Relaxed structures from a DFT study of CH adsorbed on Ir(111) precovered with 7.8 O per nm²

They can include metastable forms and reference structures, such as a clean host or a free molecule. Learned potentials proposed many of the starting structures, and made any amorphous part.

A slab (CHIr96O8), relaxed in rev-vdW-DF2 with the first 64 atoms held:
106
Lattice="10.9144 0 0 -5.4572 9.4522 0 0 0 27.5" pbc="T T F"
Ir 1.364 0.788 6
Ir 4.093 0.788 6
Ir 6.822 0.788 6
Ir 9.55 0.788 6
Ir 0 3.151 6
Ir 2.729 3.151 6
Ir 5.457 3.151 6
Ir 8.186 3.151 6
Ir -1.364 5.514 6
Ir 1.364 5.514 6
Ir 4.093 5.514 6
Ir 6.822 5.514 6
Ir -2.729 7.877 6
Ir 0 7.877 6
Ir 2.729 7.877 6
Ir 5.457 7.877 6
Ir 0 0 8.228
Ir 2.729 0 8.228
Ir 5.457 0 8.228
Ir 8.186 0 8.228
Ir -1.364 2.363 8.228
Ir 1.364 2.363 8.228
Ir 4.093 2.363 8.228
Ir 6.822 2.363 8.228
Ir -2.729 4.726 8.228
Ir 0 4.726 8.228
Ir 2.729 4.726 8.228
Ir 5.457 4.726 8.228
Ir -4.093 7.089 8.228
Ir -1.364 7.089 8.228
Ir 1.364 7.089 8.228
Ir 4.093 7.089 8.228
Ir 0 1.575 10.456
Ir 2.729 1.575 10.456
Ir 5.457 1.575 10.456
Ir 8.186 1.575 10.456
Ir -1.364 3.938 10.456
Ir 1.364 3.938 10.456
Ir 4.093 3.938 10.456
Ir 6.822 3.938 10.456
Ir -2.729 6.301 10.456
Ir 0 6.301 10.456
Ir 2.729 6.301 10.456
Ir 5.457 6.301 10.456
Ir -4.093 8.665 10.456
Ir -1.364 8.665 10.456
Ir 1.364 8.665 10.456
Ir 4.093 8.665 10.456
Ir 1.364 0.788 12.684
Ir 4.093 0.788 12.684
Ir 6.822 0.788 12.684
Ir 9.55 0.788 12.684
Ir 0 3.151 12.684
Ir 2.729 3.151 12.684
Ir 5.457 3.151 12.684
Ir 8.186 3.151 12.684
Ir -1.364 5.514 12.684
Ir 1.364 5.514 12.684
Ir 4.093 5.514 12.684
Ir 6.822 5.514 12.684
Ir -2.729 7.877 12.684
Ir 0 7.877 12.684
Ir 2.729 7.877 12.684
Ir 5.457 7.877 12.684
Ir 2.734 0.004 14.871
Ir 8.182 0.016 14.899
Ir -1.347 2.361 14.918
Ir 1.371 2.366 14.855
Ir 4.073 2.364 14.915
Ir 6.815 2.35 14.873
Ir -0.009 4.727 14.893
Ir 2.743 4.732 14.947
Ir 5.478 4.719 14.897
Ir 8.186 4.719 14.95
Ir -1.357 7.093 14.87
Ir 1.367 7.072 14.909
Ir 4.099 7.092 14.859
Ir 6.825 7.082 14.936
Ir -0.004 9.446 14.928
Ir 5.461 9.442 14.946
Ir 8.188 1.549 17.102
Ir 2.708 1.576 17.108
Ir 1.409 3.947 17.129
Ir 0.018 6.292 17.111
Ir 5.456 6.303 17.128
Ir 4.067 8.668 17.113
Ir -0.014 1.502 17.188
Ir 5.426 1.525 17.186
Ir -1.362 3.915 17.212
Ir 4.03 3.871 17.178
Ir 6.805 3.934 17.199
Ir -2.791 6.292 17.19
Ir 2.665 6.291 17.19
Ir -4.162 8.614 17.201
Ir -1.361 8.66 17.195
Ir 1.34 8.669 17.183
O 0.097 3.144 18.423
O 4.116 5.528 18.421
O -1.319 5.577 18.432
O 1.411 0.781 18.455
O 8.155 3.027 18.47
O 5.421 3.124 18.472
O -2.761 7.866 18.483
O 2.754 7.905 18.479
C -0.017 9.434 18.468
H -0.01 9.434 19.566

A slab (CHIr96O8), relaxed in rev-vdW-DF2 with the first 64 atoms held:
106
Lattice="10.9144 0 0 -5.4572 9.4522 0 0 0 27.5" pbc="T T F"
Ir 1.364 0.788 6
Ir 4.093 0.788 6
Ir 6.822 0.788 6
Ir 9.55 0.788 6
Ir 0 3.151 6
Ir 2.729 3.151 6
Ir 5.457 3.151 6
Ir 8.186 3.151 6
Ir -1.364 5.514 6
Ir 1.364 5.514 6
Ir 4.093 5.514 6
Ir 6.822 5.514 6
Ir -2.729 7.877 6
Ir 0 7.877 6
Ir 2.729 7.877 6
Ir 5.457 7.877 6
Ir 0 0 8.228
Ir 2.729 0 8.228
Ir 5.457 0 8.228
Ir 8.186 0 8.228
Ir -1.364 2.363 8.228
Ir 1.364 2.363 8.228
Ir 4.093 2.363 8.228
Ir 6.822 2.363 8.228
Ir -2.729 4.726 8.228
Ir 0 4.726 8.228
Ir 2.729 4.726 8.228
Ir 5.457 4.726 8.228
Ir -4.093 7.089 8.228
Ir -1.364 7.089 8.228
Ir 1.364 7.089 8.228
Ir 4.093 7.089 8.228
Ir 0 1.575 10.456
Ir 2.729 1.575 10.456
Ir 5.457 1.575 10.456
Ir 8.186 1.575 10.456
Ir -1.364 3.938 10.456
Ir 1.364 3.938 10.456
Ir 4.093 3.938 10.456
Ir 6.822 3.938 10.456
Ir -2.729 6.301 10.456
Ir 0 6.301 10.456
Ir 2.729 6.301 10.456
Ir 5.457 6.301 10.456
Ir -4.093 8.665 10.456
Ir -1.364 8.665 10.456
Ir 1.364 8.665 10.456
Ir 4.093 8.665 10.456
Ir 1.364 0.788 12.684
Ir 4.093 0.788 12.684
Ir 6.822 0.788 12.684
Ir 9.55 0.788 12.684
Ir 0 3.151 12.684
Ir 2.729 3.151 12.684
Ir 5.457 3.151 12.684
Ir 8.186 3.151 12.684
Ir -1.364 5.514 12.684
Ir 1.364 5.514 12.684
Ir 4.093 5.514 12.684
Ir 6.822 5.514 12.684
Ir -2.729 7.877 12.684
Ir 0 7.877 12.684
Ir 2.729 7.877 12.684
Ir 5.457 7.877 12.684
Ir 2.724 0.009 14.909
Ir 8.197 0.008 14.896
Ir 4.084 2.344 14.892
Ir -1.345 2.373 14.908
Ir 1.365 2.384 14.893
Ir 6.82 2.367 14.895
Ir -2.73 4.73 14.872
Ir -0.002 4.706 14.921
Ir 2.732 4.745 14.904
Ir 5.462 4.714 14.919
Ir -4.071 7.101 14.926
Ir -1.356 7.074 14.924
Ir 1.348 7.083 14.903
Ir 4.1 7.067 14.917
Ir 0.013 9.444 14.881
Ir 5.444 9.438 14.906
Ir -0.008 1.57 17.124
Ir 5.458 1.561 17.125
Ir 8.207 1.575 17.07
Ir 4.126 3.906 17.113
Ir -1.348 8.669 17.136
Ir 4.032 8.733 17.137
Ir 2.755 1.565 17.174
Ir -1.325 3.872 17.223
Ir 1.352 3.901 17.186
Ir 6.777 3.857 17.214
Ir 5.421 6.192 17.152
Ir -2.704 6.336 17.203
Ir -0.015 6.321 17.157
Ir 2.776 6.309 17.168
Ir -3.997 8.694 17.176
Ir 1.36 8.693 17.174
O 5.463 7.861 18.321
C 5.415 0.03 18.421
O 1.376 5.525 18.424
O 1.334 0.821 18.468
O 8.169 3.036 18.475
O 2.817 3.159 18.456
O -1.345 5.506 18.468
O 6.815 5.494 18.454
O 2.727 7.923 18.494
H 5.434 0.024 19.519

A slab (CHIr96O8), relaxed in rev-vdW-DF2 with the first 64 atoms held:
106
Lattice="10.9144 0 0 -5.4572 9.4522 0 0 0 27.5" pbc="T T F"
Ir 1.364 0.788 6
Ir 4.093 0.788 6
Ir 6.822 0.788 6
Ir 9.55 0.788 6
Ir 0 3.151 6
Ir 2.729 3.151 6
Ir 5.457 3.151 6
Ir 8.186 3.151 6
Ir -1.364 5.514 6
Ir 1.364 5.514 6
Ir 4.093 5.514 6
Ir 6.822 5.514 6
Ir -2.729 7.877 6
Ir 0 7.877 6
Ir 2.729 7.877 6
Ir 5.457 7.877 6
Ir 0 0 8.228
Ir 2.729 0 8.228
Ir 5.457 0 8.228
Ir 8.186 0 8.228
Ir -1.364 2.363 8.228
Ir 1.364 2.363 8.228
Ir 4.093 2.363 8.228
Ir 6.822 2.363 8.228
Ir -2.729 4.726 8.228
Ir 0 4.726 8.228
Ir 2.729 4.726 8.228
Ir 5.457 4.726 8.228
Ir -4.093 7.089 8.228
Ir -1.364 7.089 8.228
Ir 1.364 7.089 8.228
Ir 4.093 7.089 8.228
Ir 0 1.575 10.456
Ir 2.729 1.575 10.456
Ir 5.457 1.575 10.456
Ir 8.186 1.575 10.456
Ir -1.364 3.938 10.456
Ir 1.364 3.938 10.456
Ir 4.093 3.938 10.456
Ir 6.822 3.938 10.456
Ir -2.729 6.301 10.456
Ir 0 6.301 10.456
Ir 2.729 6.301 10.456
Ir 5.457 6.301 10.456
Ir -4.093 8.665 10.456
Ir -1.364 8.665 10.456
Ir 1.364 8.665 10.456
Ir 4.093 8.665 10.456
Ir 1.364 0.788 12.684
Ir 4.093 0.788 12.684
Ir 6.822 0.788 12.684
Ir 9.55 0.788 12.684
Ir 0 3.151 12.684
Ir 2.729 3.151 12.684
Ir 5.457 3.151 12.684
Ir 8.186 3.151 12.684
Ir -1.364 5.514 12.684
Ir 1.364 5.514 12.684
Ir 4.093 5.514 12.684
Ir 6.822 5.514 12.684
Ir -2.729 7.877 12.684
Ir 0 7.877 12.684
Ir 2.729 7.877 12.684
Ir 5.457 7.877 12.684
Ir -0.002 9.448 14.846
Ir 0.004 0 14.866
Ir 2.725 0.009 14.923
Ir 8.194 0.006 14.912
Ir 4.083 2.341 14.894
Ir -1.347 2.375 14.924
Ir 1.352 2.372 14.927
Ir 6.84 2.356 14.917
Ir -2.729 4.731 14.868
Ir 0.001 4.706 14.922
Ir 2.734 4.726 14.86
Ir 5.463 4.716 14.924
Ir -4.069 7.103 14.928
Ir -1.353 7.077 14.924
Ir 1.346 7.086 14.893
Ir 4.099 7.088 14.927
Ir 8.152 1.537 17.149
Ir 5.458 1.553 17.128
Ir 4.118 3.911 17.097
Ir 2.725 6.322 17.092
Ir -1.35 8.667 17.139
Ir 1.357 8.659 17.132
Ir 0.017 1.617 17.211
Ir 2.78 1.562 17.171
Ir -1.316 3.921 17.216
Ir 1.364 3.93 17.205
Ir 6.77 3.872 17.177
Ir 5.362 6.227 17.151
Ir -2.687 6.348 17.196
Ir 0.019 6.347 17.17
Ir 4.025 8.627 17.178
Ir -4.029 8.663 17.197
O 9.514 0.757 18.439
O 8.152 3.109 18.441
O 6.79 5.502 18.4
O 5.446 7.829 18.399
C 0.005 9.446 18.404
O 1.419 0.792 18.474
O 2.829 3.169 18.456
O -1.325 5.544 18.475
O 1.434 5.583 18.453
H 5.474 -0.001 19.503
